Relaxed structures from a DFT study of an interstitial O2 molecule in amorphous Ga-Zn oxide (Ga:Zn = 1:5)

They can include metastable forms and reference structures, such as a clean host or a free molecule. Learned potentials proposed many of the starting structures, and made any amorphous part.

A periodic cell (Ga12O80Zn60, net moment 2 μB), relaxed in r2SCAN:
152
Lattice="12.244 0 0 0 12.244 0 0 0 12.244" pbc="T T T"
O 2.808 9.789 0.028
O 7.494 10.204 0.092
Zn 8.823 11.632 0.061
Ga 0.902 3.543 0.259
Ga 3.818 8.262 0.312
O 10.194 9.903 0.337
O 4.909 12.188 0.281
Zn 7.619 2.357 0.453
O 0.04 0.357 0.726
O 0.838 5.319 0.678
Ga 8.696 8.953 0.77
Zn 5.754 10.53 0.806
O 9.481 2.371 0.975
Zn 5.781 4.373 1.179
Zn 2.693 5.812 1.157
Zn 11.43 6.214 1.314
O 9.643 5.519 1.492
Zn 11.21 11.209 1.528
O 5.191 8.828 1.576
O 0.277 9.773 1.744
O 3.077 1.381 1.837
O 4.009 4.654 1.833
O 0.547 2.809 1.891
O 2.693 7.678 1.944
Zn 2.196 9.782 1.878
Ga 1.186 1.073 1.962
O 6.258 2.481 1.962
Zn 5.082 0.827 2.074
O 9.44 11.93 2.079
O 6.459 5.937 2.47
Ga 9.509 1.505 2.564
O 8.232 8.996 2.607
Zn 6.564 7.854 2.692
O 5.972 11.429 2.814
Zn 3.403 3.05 2.868
Zn 8.378 5.557 2.892
O 12.103 6.84 3.041
Zn 7.941 11.028 2.992
Zn 11.992 8.829 3.279
Zn 4.864 9.803 3.342
O 3.096 10.469 3.449
O 0.941 0.214 3.547
Zn 4.881 5.381 3.512
Zn 1.866 7.024 3.571
O 8.084 1.532 3.749
Zn 0.124 3.487 3.673
O 10.774 2.095 3.755
Ga 6.708 2.816 3.905
O 4.984 3.51 4.138
O 2.02 3.629 4.118
Zn 2.626 0.029 4.405
O 7.911 4.219 4.353
Zn 10.783 6.385 4.383
O 8.839 6.738 4.436
O 5.916 8.578 4.48
Zn 9.07 8.666 4.469
O 4.316 0.893 4.588
O 3.426 6.17 4.606
O 10.865 9.228 4.748
Zn 11.813 0.75 4.753
O 11.181 4.527 4.816
O 1.179 8.423 4.773
Zn 5.931 12.033 4.849
Zn 9.636 3.363 4.877
O 7.781 11.248 4.926
Zn 2.488 9.727 5.15
Zn 8.753 0.653 5.404
Ga 2.761 4.617 5.452
Zn 4.687 7.445 5.616
Zn 7.634 5.697 5.68
O 6.468 2.038 5.834
Zn 6.916 9.669 5.9
O 10.478 0.061 5.996
Ga 4.591 2.097 5.993
Ga 12.17 8.551 6.13
O 2.173 11.384 6.179
O 0.45 1.613 6.28
O 11.239 6.927 6.325
O 3.686 8.876 6.383
O 9.195 2.429 6.526
O 5.842 6.163 6.521
O 8.678 9.081 6.549
O 5.607 10.951 6.524
O 3.856 3.663 6.619
O 1.436 4.954 6.7
Zn 11.662 5.027 6.659
Zn 10.021 10.611 6.748
Zn 0.582 11.951 7.136
O 11.884 10.065 7.203
Zn 3.772 11.195 7.247
Ga 7.533 2.487 7.327
Zn 1.174 3.025 7.332
Zn 9.657 7.454 7.303
Zn 10.937 1.765 7.354
O 8.402 6.054 7.444
O 4.373 0.926 7.519
Zn 5.037 4.767 7.759
O 1.095 7.994 7.837
Zn 6.118 12.155 7.942
O 11.483 3.661 7.987
Zn 6.68 7.069 8.045
Ga 2.885 8.543 7.989
Zn 1.734 6.108 8.226
O 7.63 0.952 8.29
O 6.808 3.795 8.379
O 3.539 6.915 8.479
O 11.978 0.549 8.71
Zn 8.556 9.457 8.829
O 9.546 11.021 8.752
O 2.07 2.613 8.933
Zn 11.998 8.992 8.905
O 6.832 8.756 8.976
O 3.333 10.066 8.952
Zn 8.198 5.11 9.139
O 10.182 8.206 9.068
Zn 3.601 1.456 9.187
O 4.344 4.626 9.599
Zn 8.661 0.27 9.715
O 9.698 2.429 9.689
Zn 5.173 9.685 9.743
O 5.834 11.445 9.721
Zn 11.471 4.31 9.816
O 0.983 5.322 9.829
O 6.61 6.13 9.82
Zn 11.209 11.404 9.85
Zn 0.854 1.492 10.008
Zn 2.585 4.07 10.112
O 8.698 2.955 10.17
Zn 4.436 6.512 10.182
Zn 5.902 3.724 10.314
O 9.747 5.263 10.375
O 0.325 10.08 10.415
O 2.442 0.407 10.565
O 4.944 1.985 10.587
Zn 10.144 7.181 10.691
Zn 2.26 10.728 10.657
Zn 6.939 7.759 10.849
Ga 5.859 0.448 11.025
O 10.108 0.177 11.07
O 12.034 2.862 11.143
O 5.08 8.28 11.084
Zn 1.12 6.553 11.307
O 7.579 0.821 11.494
O 3.051 6.736 11.659
O 2.561 3.215 11.85
O 11.696 7.368 11.85
O 8.502 7.465 11.912
Zn 3.352 1.424 12.023
O 7.018 4.137 11.961
Zn 10.92 1.58 12.149
Zn 8.68 5.259 12.113
Zn 12.009 9.259 12.111

A periodic cell (Ga12O80Zn60, net moment 2 μB), relaxed in HSE06:
152
Lattice="12.244 0 0 0 12.244 0 0 0 12.244" pbc="T T T"
O 2.805 9.785 0.025
O 7.502 10.22 0.108
Zn 8.828 11.653 0.085
Ga 0.892 3.543 0.251
Ga 3.817 8.267 0.306
O 4.9 12.183 0.289
O 10.195 9.906 0.355
Zn 7.607 2.348 0.473
O 0.035 0.37 0.74
O 0.84 5.315 0.667
Ga 8.695 8.964 0.766
Zn 5.76 10.529 0.812
O 9.468 2.357 0.989
Zn 2.701 5.81 1.136
Zn 5.795 4.369 1.194
Zn 11.432 6.211 1.307
O 9.64 5.518 1.484
Zn 11.216 11.212 1.534
O 5.183 8.832 1.576
O 0.278 9.774 1.744
O 3.069 1.387 1.836
O 4.012 4.653 1.823
O 0.544 2.818 1.885
O 2.7 7.667 1.94
Zn 2.196 9.773 1.874
Ga 1.182 1.087 1.968
O 6.256 2.476 1.977
Zn 5.073 0.822 2.075
O 9.44 11.933 2.095
O 6.46 5.942 2.47
Ga 9.504 1.502 2.576
O 8.23 8.991 2.6
Zn 6.554 7.861 2.693
O 5.968 11.43 2.823
Zn 3.401 3.059 2.866
Zn 8.379 5.562 2.891
O 12.108 6.829 3.037
Zn 7.937 11.02 2.993
Zn 12.004 8.809 3.267
Zn 4.861 9.804 3.337
O 0.944 0.229 3.546
Zn 4.875 5.377 3.499
O 3.091 10.458 3.454
Zn 1.874 7.026 3.571
Zn 0.124 3.499 3.666
O 8.084 1.544 3.761
O 10.77 2.096 3.754
Ga 6.707 2.824 3.917
O 4.988 3.515 4.132
O 2.02 3.641 4.116
Zn 2.626 0.018 4.407
O 7.91 4.223 4.354
Zn 10.793 6.389 4.389
O 8.847 6.737 4.43
O 5.912 8.58 4.483
Zn 9.07 8.664 4.466
O 4.312 0.898 4.598
O 3.432 6.166 4.608
O 10.87 9.2 4.731
Zn 11.817 0.765 4.752
O 11.175 4.527 4.809
O 1.181 8.417 4.774
Zn 9.631 3.362 4.874
O 7.787 11.251 4.922
Zn 5.94 12.047 4.851
Zn 2.484 9.722 5.155
Zn 8.762 0.652 5.404
Ga 2.775 4.611 5.449
Zn 4.681 7.446 5.62
Zn 7.63 5.711 5.673
O 6.463 2.045 5.844
Zn 6.914 9.685 5.896
O 10.486 0.057 5.992
Ga 4.59 2.084 6.005
Ga 12.162 8.552 6.115
O 2.171 11.376 6.179
O 0.461 1.607 6.282
O 11.253 6.924 6.328
O 3.689 8.884 6.388
O 9.197 2.428 6.525
O 5.839 6.165 6.524
O 8.677 9.084 6.543
O 5.615 10.969 6.524
O 3.87 3.658 6.609
Zn 11.685 5.018 6.638
O 1.455 4.949 6.697
Zn 10.018 10.619 6.766
Zn 0.577 11.946 7.135
O 11.876 10.053 7.192
Zn 3.776 11.186 7.234
Zn 10.951 1.764 7.339
Ga 7.541 2.481 7.329
Zn 1.172 3.026 7.341
Zn 9.665 7.453 7.286
O 8.395 6.073 7.435
O 4.365 0.922 7.528
Zn 5.052 4.754 7.758
O 1.104 8.004 7.838
O 11.49 3.666 7.979
Zn 6.675 7.072 8.045
Ga 2.886 8.55 7.99
Zn 6.105 12.171 7.955
Zn 1.743 6.121 8.213
O 7.636 0.949 8.286
O 6.838 3.786 8.393
O 3.542 6.93 8.48
O 11.982 0.546 8.711
Zn 8.572 9.424 8.824
O 9.532 11.009 8.761
O 2.073 2.612 8.935
Zn 11.996 8.991 8.896
O 6.833 8.758 8.973
O 3.339 10.067 8.951
Zn 8.195 5.137 9.126
O 10.185 8.189 9.063
Zn 3.591 1.449 9.197
O 9.687 2.46 9.639
O 4.351 4.626 9.595
Zn 8.606 0.217 9.733
Zn 5.179 9.688 9.734
O 5.854 11.447 9.733
Zn 11.494 4.324 9.804
O 0.998 5.33 9.818
O 6.602 6.135 9.817
Zn 11.19 11.422 9.855
Zn 0.853 1.498 10.005
Zn 2.592 4.066 10.111
O 8.747 2.894 10.237
Zn 4.435 6.517 10.177
Zn 5.9 3.715 10.312
O 9.738 5.255 10.365
O 0.306 10.083 10.409
O 2.432 0.403 10.569
O 4.937 1.977 10.59
Zn 10.14 7.172 10.694
Zn 2.243 10.724 10.656
Zn 6.932 7.76 10.845
Ga 5.844 0.444 11.038
O 10.085 0.193 11.067
O 12.021 2.865 11.142
O 5.082 8.291 11.09
Zn 1.123 6.546 11.305
O 7.556 0.818 11.509
O 3.057 6.745 11.654
O 2.546 3.21 11.846
O 11.7 7.367 11.841
O 8.501 7.483 11.906
Zn 3.339 1.422 12.024
O 7.018 4.128 11.962
Zn 8.682 5.253 12.107
Zn 11.997 9.258 12.11
Zn 10.914 1.578 12.157

A periodic cell (Ga12O80Zn60, charge -1, net moment 1 μB), relaxed in r2SCAN:
152
Lattice="12.244 0 0 0 12.244 0 0 0 12.244" pbc="T T T"
O 2.879 9.839 0.049
O 7.486 10.264 0.112
O 4.957 0.016 0.283
Ga 0.94 3.527 0.274
Ga 3.823 8.274 0.347
O 10.194 9.907 0.328
Zn 7.612 2.333 0.431
O 0.053 0.358 0.731
O 0.838 5.302 0.698
Ga 8.675 8.995 0.771
Zn 5.745 10.582 0.829
O 9.475 2.396 0.975
Zn 5.793 4.364 1.162
Zn 2.681 5.831 1.174
Zn 11.435 6.203 1.345
Zn 11.191 11.226 1.5
O 9.663 5.492 1.557
O 5.202 8.863 1.578
O 0.288 9.799 1.744
O 4.021 4.676 1.817
O 3.072 1.386 1.852
O 0.531 2.795 1.889
Zn 2.204 9.815 1.882
Ga 1.182 1.066 1.982
O 6.264 2.482 1.969
O 2.708 7.7 1.973
Zn 5.069 0.851 2.11
O 9.429 11.95 2.054
O 6.454 5.963 2.455
Ga 9.508 1.517 2.562
O 8.225 9.028 2.614
Zn 6.569 7.877 2.692
O 5.966 11.456 2.833
Zn 3.41 3.067 2.863
Zn 8.355 5.575 2.913
Zn 7.943 11.071 3.001
O 12.112 6.843 3.061
Zn 11.995 8.834 3.261
Zn 4.871 9.834 3.366
Zn 4.89 5.394 3.503
O 3.096 10.489 3.459
O 0.924 0.226 3.577
Zn 1.867 7.037 3.594
O 10.779 2.106 3.748
Zn 0.094 3.508 3.651
O 8.098 1.526 3.753
Ga 6.706 2.8 3.923
O 4.983 3.53 4.135
O 1.994 3.686 4.057
Zn 2.606 0.047 4.439
O 7.892 4.223 4.351
Zn 10.755 6.414 4.387
O 8.808 6.757 4.461
O 5.912 8.587 4.479
Zn 9.042 8.693 4.486
O 4.287 0.908 4.597
O 3.434 6.183 4.605
O 10.853 9.211 4.719
Zn 11.783 0.768 4.783
O 11.155 4.55 4.797
O 1.164 8.438 4.783
Zn 9.623 3.366 4.867
O 7.784 11.245 4.935
Zn 5.946 12.087 4.893
Zn 2.475 9.741 5.149
Ga 2.728 4.629 5.419
Zn 8.715 0.665 5.481
Zn 4.701 7.456 5.63
Zn 7.623 5.665 5.705
O 6.466 1.967 5.787
Zn 6.913 9.675 5.904
O 10.47 0.063 6.04
Ga 4.602 2.096 6.017
Ga 12.127 8.567 6.117
O 2.153 11.378 6.204
O 0.433 1.624 6.302
O 11.208 6.942 6.334
O 3.664 8.872 6.373
O 9.176 2.443 6.494
O 5.845 6.177 6.534
O 5.58 10.929 6.513
O 3.761 3.629 6.592
Zn 11.641 5.037 6.643
O 8.668 9.088 6.575
O 1.413 4.979 6.67
Zn 9.976 10.647 6.845
Zn 0.549 11.956 7.137
O 11.849 10.055 7.213
Zn 1.19 3.037 7.337
Zn 9.62 7.464 7.322
Zn 3.759 11.183 7.265
Zn 10.908 1.802 7.41
Ga 7.534 2.459 7.39
O 4.375 0.904 7.524
O 8.453 5.97 7.46
Zn 4.913 4.771 7.732
O 1.069 7.993 7.849
O 11.522 3.683 7.976
Ga 2.858 8.534 7.973
Zn 6.104 12.107 7.963
O 7.722 0.766 8.073
Zn 6.719 6.933 8.111
O 6.461 3.665 8.21
Zn 1.679 6.101 8.224
O 3.51 6.896 8.434
O 11.999 0.526 8.735
O 9.558 10.993 8.832
O 2.091 2.614 8.939
Zn 11.966 8.98 8.914
Zn 8.536 9.453 8.93
O 6.85 8.653 9.038
O 3.354 10.02 8.968
O 8.656 3.094 9.146
O 10.163 8.17 9.111
Zn 3.643 1.486 9.193
Zn 8.446 5.081 9.193
O 9.741 2.419 9.517
Zn 8.803 0.468 9.635
O 4.326 4.704 9.653
O 5.774 11.422 9.739
Zn 11.461 4.209 9.845
O 0.99 5.298 9.838
O 6.8 5.95 9.835
Zn 5.21 9.624 9.767
Zn 11.232 11.391 9.892
Zn 0.891 1.463 10.013
Zn 2.592 4.06 10.134
Zn 5.988 3.812 10.206
Zn 4.263 6.548 10.203
O 0.353 10.056 10.423
O 9.89 5.245 10.535
O 2.483 0.4 10.57
O 4.981 2.028 10.563
Zn 2.29 10.721 10.652
Zn 10.131 7.188 10.771
Zn 6.93 7.583 10.884
Ga 5.884 0.48 10.99
O 10.152 0.193 11.091
O 5.082 8.173 11.091
O 12.103 2.822 11.158
Zn 1.053 6.524 11.309
O 7.615 0.881 11.384
O 2.962 6.801 11.689
O 2.607 3.219 11.88
O 11.692 7.382 11.919
Zn 3.394 1.428 12.024
O 7.054 4.112 11.967
O 8.496 7.478 11.966
Zn 10.921 1.613 12.146
Zn 12.015 9.269 12.124
Zn 8.762 5.113 12.173
Zn 8.81 11.672 12.242

A periodic cell (Ga12O80Zn60, charge -1, net moment 1 μB), relaxed in HSE06:
152
Lattice="12.244 0 0 0 12.244 0 0 0 12.244" pbc="T T T"
Zn 9.01 4.583 0.03
Zn 8.827 11.701 0.006
O 2.898 9.85 0.05
O 7.476 10.345 0.189
O 4.944 0.037 0.291
Ga 0.945 3.532 0.26
Ga 3.824 8.28 0.345
O 10.193 9.956 0.371
Zn 7.487 2.229 0.454
O 0.849 5.302 0.682
O 0.038 0.395 0.751
Ga 8.662 9.06 0.788
O 9.424 2.478 0.902
Zn 5.717 10.603 0.856
Zn 2.691 5.838 1.145
Zn 5.839 4.394 1.15
Zn 11.451 6.208 1.352
Zn 11.2 11.255 1.525
O 9.709 5.425 1.585
O 5.191 8.877 1.586
O 0.289 9.815 1.748
O 3.052 1.413 1.849
O 4.049 4.699 1.781
O 0.518 2.825 1.876
Zn 2.205 9.813 1.875
Ga 1.172 1.104 1.991
O 6.229 2.469 1.991
O 2.715 7.695 1.968
O 9.425 12.034 2.036
Zn 5.014 0.846 2.142
O 6.466 5.988 2.442
Ga 9.503 1.597 2.518
O 8.225 9.064 2.63
Zn 6.57 7.905 2.695
Zn 3.418 3.108 2.84
Zn 8.36 5.602 2.897
O 5.944 11.473 2.856
Zn 7.935 11.113 2.978
O 12.126 6.84 3.067
Zn 12.018 8.824 3.256
Zn 4.865 9.839 3.377
Zn 4.893 5.413 3.476
O 3.085 10.481 3.469
O 0.916 0.248 3.569
Zn 0.094 3.56 3.632
Zn 1.885 7.045 3.6
O 8.117 1.588 3.729
O 10.777 2.141 3.709
Ga 6.693 2.824 3.928
O 1.995 3.739 4.025
O 4.98 3.561 4.121
O 7.877 4.247 4.352
Zn 10.765 6.427 4.399
O 8.818 6.767 4.448
Zn 2.587 0.036 4.45
O 5.91 8.594 4.487
Zn 9.048 8.705 4.486
O 4.262 0.922 4.593
O 3.453 6.192 4.61
O 10.867 9.191 4.705
Zn 11.773 0.808 4.76
Zn 9.605 3.382 4.849
O 11.144 4.559 4.799
O 1.167 8.43 4.799
O 7.796 11.27 4.915
Zn 5.951 12.116 4.899
Zn 2.47 9.733 5.158
Zn 8.745 0.673 5.436
Ga 2.747 4.633 5.404
Zn 7.638 5.689 5.713
Zn 4.709 7.463 5.652
O 6.45 1.951 5.759
Zn 6.922 9.701 5.893
O 10.486 0.052 6.025
Ga 4.589 2.077 6.026
Ga 12.113 8.57 6.11
O 2.142 11.367 6.21
O 0.44 1.624 6.287
O 11.213 6.945 6.35
O 3.665 8.884 6.389
O 9.169 2.43 6.468
O 5.856 6.183 6.548
O 5.587 10.945 6.502
O 3.762 3.62 6.573
Zn 11.657 5.035 6.629
O 8.67 9.088 6.559
O 1.429 4.973 6.657
Zn 9.961 10.653 6.867
Zn 0.52 11.944 7.12
O 11.824 10.03 7.228
Zn 1.194 3.038 7.326
Zn 9.623 7.469 7.332
Zn 3.761 11.16 7.256
Zn 10.919 1.806 7.378
Ga 7.528 2.442 7.361
O 4.364 0.889 7.52
O 8.47 5.965 7.48
Zn 4.923 4.75 7.723
O 1.072 7.994 7.863
O 11.523 3.679 7.964
Ga 2.851 8.534 7.98
Zn 6.097 12.107 7.971
O 7.714 0.768 8.069
Zn 6.737 6.904 8.136
O 6.435 3.61 8.188
Zn 1.689 6.106 8.205
O 3.512 6.902 8.428
O 11.987 0.528 8.721
O 9.54 10.967 8.847
O 2.092 2.612 8.928
Zn 11.943 8.94 8.928
Zn 8.564 9.398 8.992
O 3.36 10.005 8.976
O 8.689 3.124 9.088
O 6.862 8.622 9.057
Zn 3.635 1.474 9.188
Zn 8.501 5.117 9.246
O 10.154 8.105 9.16
Zn 8.781 0.448 9.631
O 9.675 2.431 9.564
O 4.335 4.707 9.65
O 5.763 11.397 9.735
Zn 11.509 4.212 9.824
O 1.01 5.304 9.826
O 6.818 5.906 9.844
Zn 5.228 9.586 9.762
Zn 11.224 11.394 9.88
Zn 0.893 1.46 9.99
Zn 2.606 4.051 10.125
Zn 5.999 3.8 10.191
Zn 4.235 6.549 10.2
O 0.332 10.048 10.422
O 4.972 2.005 10.55
O 2.467 0.391 10.565
O 9.929 5.166 10.609
Zn 2.278 10.708 10.648
Zn 10.071 7.126 10.869
Zn 6.927 7.509 10.924
Ga 5.857 0.451 10.98
O 10.15 0.201 11.08
O 5.091 8.147 11.109
O 12.109 2.823 11.152
Zn 1.038 6.525 11.302
O 7.589 0.854 11.362
O 2.944 6.828 11.678
O 2.603 3.215 11.869
O 11.688 7.388 11.932
Zn 3.388 1.425 12.012
O 7.081 4.028 11.965
O 8.492 7.591 11.974
Zn 10.925 1.61 12.12
Zn 11.978 9.277 12.13

A periodic cell (Ga12O78Zn60), relaxed in r2SCAN:
150
Lattice="12.244 0 0 0 12.244 0 0 0 12.244" pbc="T T T"
O 2.862 9.796 0.004
O 7.553 10.251 0.056
Ga 0.955 3.547 0.226
Ga 3.869 8.266 0.28
O 10.243 9.943 0.256
O 4.976 12.201 0.251
Zn 7.662 2.357 0.438
O 0.891 5.322 0.648
O 0.077 0.379 0.701
Ga 8.751 8.985 0.711
Zn 5.806 10.535 0.773
O 9.52 2.411 0.968
Zn 5.837 4.377 1.146
Zn 2.746 5.818 1.122
Zn 11.485 6.213 1.29
O 9.698 5.518 1.472
O 5.248 8.832 1.541
Zn 11.257 11.215 1.479
O 0.315 9.767 1.7
O 3.127 1.386 1.807
O 4.062 4.66 1.798
Ga 1.235 1.08 1.937
O 6.306 2.488 1.938
O 0.596 2.818 1.862
O 2.748 7.68 1.918
Zn 2.237 9.782 1.85
Zn 5.129 0.832 2.046
O 9.483 11.947 2.022
O 6.51 5.942 2.435
Ga 9.557 1.511 2.539
O 8.296 9.007 2.555
Zn 6.629 7.862 2.653
Zn 3.456 3.057 2.839
O 6.015 11.431 2.784
Zn 8.428 5.568 2.866
Zn 7.989 11.035 2.94
O 12.16 6.834 3.017
Zn 12.052 8.824 3.244
Zn 4.911 9.797 3.306
O 3.143 10.464 3.423
O 0.997 0.217 3.521
Zn 4.931 5.387 3.479
Zn 1.922 7.022 3.547
Zn 0.177 3.493 3.647
O 8.131 1.537 3.723
O 10.829 2.092 3.727
Ga 6.758 2.825 3.884
O 5.034 3.517 4.107
O 2.072 3.631 4.091
O 7.965 4.228 4.325
Zn 2.68 0.028 4.385
Zn 10.838 6.394 4.366
O 8.89 6.751 4.406
O 5.973 8.579 4.446
Zn 9.121 8.683 4.437
O 4.371 0.896 4.572
O 3.478 6.169 4.586
Zn 11.862 0.744 4.727
O 10.924 9.211 4.71
Zn 9.69 3.367 4.838
O 11.232 4.531 4.79
O 1.234 8.421 4.751
Zn 5.979 12.024 4.815
O 7.833 11.245 4.877
Zn 2.545 9.723 5.13
Zn 8.804 0.647 5.367
Ga 2.808 4.614 5.433
Zn 4.749 7.444 5.589
Zn 7.697 5.706 5.656
O 6.524 2.063 5.815
Zn 6.976 9.672 5.87
O 10.524 0.054 5.97
Ga 4.648 2.1 5.978
Ga 12.214 8.549 6.101
O 2.236 11.379 6.161
O 0.501 1.599 6.253
O 11.285 6.923 6.312
O 3.75 8.876 6.361
O 9.258 2.43 6.484
O 5.904 6.165 6.502
O 8.736 9.091 6.521
O 5.681 10.962 6.506
O 3.917 3.672 6.597
Zn 11.689 5.013 6.647
O 1.471 4.936 6.677
Zn 10.062 10.625 6.766
Zn 0.64 11.942 7.113
O 11.927 10.058 7.18
Zn 3.843 11.189 7.226
Zn 10.982 1.746 7.33
Ga 7.606 2.512 7.292
Zn 1.206 3.014 7.309
Zn 9.698 7.469 7.282
O 8.462 6.047 7.425
O 4.442 0.927 7.499
Zn 5.082 4.792 7.744
O 1.146 7.992 7.815
Zn 6.196 12.166 7.926
O 11.492 3.635 7.97
Zn 6.754 7.077 8.022
Ga 2.939 8.533 7.963
Zn 1.768 6.103 8.197
O 7.714 0.978 8.254
O 6.893 3.777 8.397
O 3.582 6.896 8.444
O 12.026 0.543 8.681
O 9.589 11.047 8.755
O 2.111 2.603 8.903
Zn 12.039 8.981 8.882
Zn 8.611 9.482 8.857
O 3.388 10.055 8.927
O 6.895 8.761 8.96
Zn 8.243 5.078 9.118
O 10.222 8.191 9.062
Zn 3.641 1.444 9.157
O 4.398 4.616 9.577
Zn 8.78 0.432 9.672
Zn 5.233 9.684 9.717
O 5.87 11.452 9.689
Zn 11.494 4.272 9.791
O 1.016 5.306 9.795
O 6.649 6.13 9.784
Zn 11.255 11.408 9.84
Zn 0.896 1.485 9.986
Zn 2.631 4.064 10.072
Zn 4.486 6.507 10.152
Zn 5.956 3.7 10.284
O 9.752 5.158 10.36
O 0.37 10.08 10.386
O 2.484 0.401 10.539
O 4.979 1.98 10.556
Zn 2.309 10.721 10.627
Zn 10.165 7.118 10.658
Zn 6.987 7.739 10.828
O 10.17 0.284 11
Ga 5.92 0.456 10.989
O 12.077 2.865 11.111
O 5.132 8.277 11.057
Zn 1.161 6.542 11.267
O 7.637 0.884 11.424
O 3.092 6.744 11.623
O 2.609 3.212 11.814
O 11.726 7.346 11.808
O 7.074 4.123 11.92
O 8.558 7.476 11.881
Zn 3.405 1.423 11.99
Zn 10.959 1.631 12.146
Zn 8.749 5.189 12.109
Zn 12.043 9.239 12.069
Zn 8.883 11.681 12.226

A periodic cell (Ga12O80Zn60, charge -2), relaxed in r2SCAN:
152
Lattice="12.244 0 0 0 12.244 0 0 0 12.244" pbc="T T T"
O 2.644 9.721 0.069
O 5.003 11.993 0.228
Ga 1.058 3.549 0.295
O 10.307 9.859 0.29
Ga 3.782 8.269 0.413
Zn 5.766 10.217 0.382
O 0.185 0.261 0.744
O 0.954 5.321 0.74
Ga 8.794 8.933 0.74
O 9.701 2.445 0.881
Zn 2.871 5.686 1.229
Zn 5.912 4.143 1.262
Zn 11.521 6.23 1.359
Zn 11.226 11.193 1.507
O 9.705 5.625 1.578
O 5.166 8.866 1.672
O 3.135 1.325 1.793
O 0.571 2.75 1.838
O 0.321 9.795 1.813
Zn 5.186 0.705 1.922
O 2.723 7.588 1.933
Zn 2.225 9.953 1.949
Ga 1.268 1.042 2.004
O 4.142 4.511 1.954
O 9.469 11.956 1.965
O 6.109 2.394 2.181
Ga 9.611 1.54 2.439
O 6.505 5.967 2.499
O 8.249 9 2.526
Zn 6.594 7.88 2.722
Zn 7.944 11.085 2.909
Zn 8.411 5.638 2.969
O 6.006 11.533 3.017
Zn 3.654 2.845 3.133
O 12.135 6.846 3.108
Zn 12 8.829 3.304
Zn 4.915 9.895 3.345
O 3.123 10.555 3.525
O 0.914 0.262 3.623
Zn 0.137 3.538 3.598
Zn 4.973 5.369 3.566
Zn 1.881 7.094 3.58
O 8.309 1.568 3.698
O 10.879 2.143 3.657
Ga 6.801 2.719 3.926
O 2.035 3.716 3.987
O 7.943 4.223 4.349
O 5.164 3.616 4.436
Zn 10.733 6.462 4.442
O 8.788 6.857 4.546
O 5.925 8.618 4.492
Zn 8.988 8.878 4.497
Zn 2.541 0.161 4.587
O 3.466 6.242 4.61
O 4.076 1.228 4.652
Zn 11.735 0.82 4.8
Zn 9.657 3.311 4.787
O 11.174 4.569 4.771
O 1.2 8.477 4.822
O 10.858 9.148 4.76
O 8.173 10.877 4.818
Zn 5.644 12.185 4.828
Zn 2.509 9.786 5.21
Ga 2.639 4.741 5.348
Zn 8.576 0.542 5.41
O 6.612 1.532 5.497
Zn 4.75 7.508 5.648
Zn 7.602 5.637 5.734
Zn 6.921 9.728 5.883
O 10.399 0.177 6.053
Ga 4.862 2.373 6.067
Ga 12.129 8.572 6.144
O 0.387 1.761 6.327
O 2.131 11.425 6.286
O 11.22 6.94 6.395
O 3.693 8.897 6.427
O 5.578 11.018 6.416
O 9.264 2.71 6.579
O 3.514 3.642 6.569
Zn 11.629 4.965 6.632
O 5.866 6.251 6.614
O 1.34 5.007 6.667
O 8.622 9.127 6.777
Zn 9.933 10.72 6.853
Zn 1.686 2.9 7.095
Zn 0.47 11.985 7.145
O 6.082 3.399 7.203
O 11.82 10.105 7.2
Zn 9.593 7.481 7.3
Zn 3.773 11.309 7.326
Zn 10.93 1.976 7.438
Ga 7.636 2.52 7.39
O 4.43 1 7.52
O 8.436 5.947 7.542
Zn 4.829 4.842 7.612
O 7.842 0.779 7.907
O 1.086 8.052 7.859
Zn 6.154 12.232 7.857
Ga 2.886 8.555 8.02
O 11.078 3.962 8.18
Zn 1.639 6.146 8.193
Zn 6.796 6.822 8.286
O 3.479 6.9 8.53
O 11.941 0.619 8.713
Zn 9.309 4.727 8.762
O 2.11 2.598 8.91
Zn 11.963 9.038 8.913
Zn 8.539 9.472 8.906
O 9.545 11.046 8.868
O 3.363 10.078 8.973
O 10.197 8.198 9.103
O 6.854 8.641 9.092
Zn 3.776 1.599 9.221
O 7.869 3.366 9.202
O 4.398 4.465 9.466
Zn 8.792 0.549 9.609
Zn 5.24 9.701 9.649
O 5.813 11.51 9.615
O 8.941 2.613 9.943
O 1.108 5.358 9.878
Zn 11.22 11.426 9.884
Zn 0.942 1.439 9.953
Zn 11.655 4.312 10.014
Zn 2.629 4.059 10.078
O 6.345 6.097 10.06
Zn 4.393 6.362 10.173
Zn 6.103 3.976 10.319
O 0.379 10.131 10.395
O 2.538 0.444 10.586
O 9.979 5.28 10.557
O 5.041 2.031 10.69
Zn 10.256 7.21 10.737
Zn 2.317 10.771 10.687
Ga 5.902 0.432 11.009
Zn 6.876 7.755 10.961
O 10.211 0.281 11.077
O 0 2.828 11.151
O 5.156 8.677 11.317
O 7.637 0.732 11.405
Zn 1.257 6.555 11.394
O 3.223 6.704 11.7
Zn 8.249 2.499 11.879
O 2.724 3.34 11.867
O 8.539 7.442 11.893
O 11.838 7.395 11.897
Zn 3.425 1.512 12.028
O 7.169 4.131 12.044
Zn 12.189 9.287 12.133
Zn 11.154 1.551 12.167
Zn 8.762 5.344 12.165
O 7.622 10.16 12.236
Zn 8.9 11.617 12.184
